Relaxed point defects in Y8Rh3Pd21 (P-6m2)

Each is one defect in a periodic cell, named by the atoms that it adds and removes. Nearby atoms may have rearranged, and its site needn't be the most stable one. Unless it was free, the lattice is the bulk crystal's, which may come from another functional.

One interstitial B atom (BPd63Rh9Y24, net moment 2.6 μB), relaxed in r2SCAN with the lattice free:
97
Lattice="-8.6959 -5.0206 0 8.6959 -5.0206 0 0 0 18.8795" pbc="T T T"
B -5.795 -3.35 1.228
Y -0.028 -6.68 2.26
Y -2.867 -1.659 2.26
Y 2.9 -1.711 2.26
Pd -1.44 -9.202 2.352
Pd -2.905 -6.693 2.352
Pd 2.9 -6.621 2.436
Pd -7.31 -4.224 2.436
Pd -4.281 -4.224 2.436
Pd -1.455 -4.182 2.352
Pd 1.451 -4.195 2.352
Pd 4.35 -4.195 2.352
Pd 0.01 -1.672 2.352
Pd -0.005 -8.353 4.711
Pd -4.358 -5.875 4.711
Pd -1.458 -5.854 4.693
Pd 1.433 -5.863 4.711
Pd 4.368 -5.863 4.711
Pd 2.9 -3.362 4.693
Pd -2.89 -3.332 4.711
Y 0.002 -3.35 4.716
Y 5.799 -3.35 4.716
Pd 1.463 -0.854 4.711
Pd -1.437 -0.833 4.693
Y -5.795 -3.35 4.777
Pd -1.439 -7.523 7.055
Pd 1.431 -7.522 7.066
Pd -5.795 -5.046 7.066
Y -2.897 -5.023 7.11
Pd -0.003 -5.036 7.055
Y 2.9 -5.024 7.11
Pd 5.804 -5.036 7.055
Pd -4.326 -2.501 7.066
Pd -1.457 -2.502 7.055
Pd 1.465 -2.511 7.055
Pd 4.336 -2.511 7.055
Y 0.002 -0.002 7.11
Pd -1.508 -9.169 9.434
Pd -2.899 -6.768 9.434
Pd 2.9 -6.769 9.437
Y -0.001 -6.695 9.44
Pd -7.182 -4.15 9.437
Pd -4.409 -4.15 9.437
Pd 1.388 -4.153 9.434
Pd 4.413 -4.153 9.434
Pd -1.387 -4.149 9.434
Y -2.894 -1.675 9.44
Pd 0.004 -1.748 9.434
Y 2.9 -1.68 9.44
Pd -1.437 -7.525 11.814
Pd 1.438 -7.526 11.818
Y -8.691 -5.022 11.759
Pd -5.795 -5.038 11.818
Y -2.9 -5.022 11.759
Pd 0 -5.037 11.814
Y 2.9 -5.026 11.759
Pd 5.801 -5.037 11.814
Pd -4.333 -2.506 11.818
Pd -1.458 -2.504 11.814
Pd 1.464 -2.508 11.814
Pd 4.337 -2.508 11.814
Pd 0 -8.368 14.163
Pd -4.348 -5.863 14.163
Pd -1.449 -5.859 14.164
Pd 1.448 -5.86 14.163
Pd 4.353 -5.86 14.163
Pd 2.9 -3.352 14.164
Y -5.795 -3.35 14.161
Pd -2.895 -3.347 14.163
Y 0.002 -3.35 14.15
Y 5.799 -3.35 14.15
Pd -1.446 -0.839 14.164
Pd 1.453 -0.842 14.163
Pd -1.435 -9.21 16.502
Pd -2.901 -6.684 16.502
Pd 2.9 -6.681 16.5
Pd -7.259 -4.195 16.5
Pd -4.332 -4.195 16.5
Pd -1.46 -4.189 16.502
Pd 1.46 -4.196 16.502
Pd 4.341 -4.196 16.502
Pd 0.006 -1.664 16.502
Y -0.012 -6.689 16.559
Y -2.883 -1.668 16.559
Y 2.9 -1.692 16.559
Rh -4.247 -7.587 18.864
Rh -1.544 -7.593 18.864
Rh 1.481 -7.551 18.852
Rh -5.795 -4.989 18.852
Y -2.892 -5.026 18.861
Y 2.9 -5.018 18.861
Rh 0.005 -4.911 18.864
Rh 5.796 -4.911 18.864
Rh -1.351 -2.572 18.864
Rh 1.352 -2.567 18.864
Rh -4.376 -2.53 18.852
Y -0.003 -0.005 18.861
